Relaxed crystal structures

LuRu (Pm-3m), relaxed in PBE:
{"group": "Pm-3m", "cell": {"a": 3.338}, "sites": [["Lu", "1a", 0, 0, 0], ["Ru", "1b", 0.5, 0.5, 0.5]]}

HfRu (Pm-3m), relaxed in PBE:
{"group": "Pm-3m", "cell": {"a": 3.248}, "sites": [["Hf", "1a", 0, 0, 0], ["Ru", "1b", 0.5, 0.5, 0.5]]}

TaRu (Pm-3m), relaxed in PBE:
{"group": "Pm-3m", "cell": {"a": 3.173}, "sites": [["Ta", "1a", 0, 0, 0], ["Ru", "1b", 0.5, 0.5, 0.5]]}

TaRe (Pm-3m), relaxed in PBE:
{"group": "Pm-3m", "cell": {"a": 3.202}, "sites": [["Ta", "1a", 0, 0, 0], ["Re", "1b", 0.5, 0.5, 0.5]]}

TaRe (Fd-3m), relaxed in PBE:
{"group": "Fd-3m", "origin": 1, "cell": {"a": 6.393}, "sites": [["Ta", "8a", 0, 0, 0], ["Re", "8b", 0.5, 0.5, 0.5]]}

TaW (Pm-3m), relaxed in PBE:
{"group": "Pm-3m", "cell": {"a": 3.242}, "sites": [["Ta", "1a", 0, 0, 0], ["W", "1b", 0.5, 0.5, 0.5]]}

TaOs (Pm-3m), relaxed in PBE:
{"group": "Pm-3m", "cell": {"a": 3.188}, "sites": [["Ta", "1a", 0, 0, 0], ["Os", "1b", 0.5, 0.5, 0.5]]}
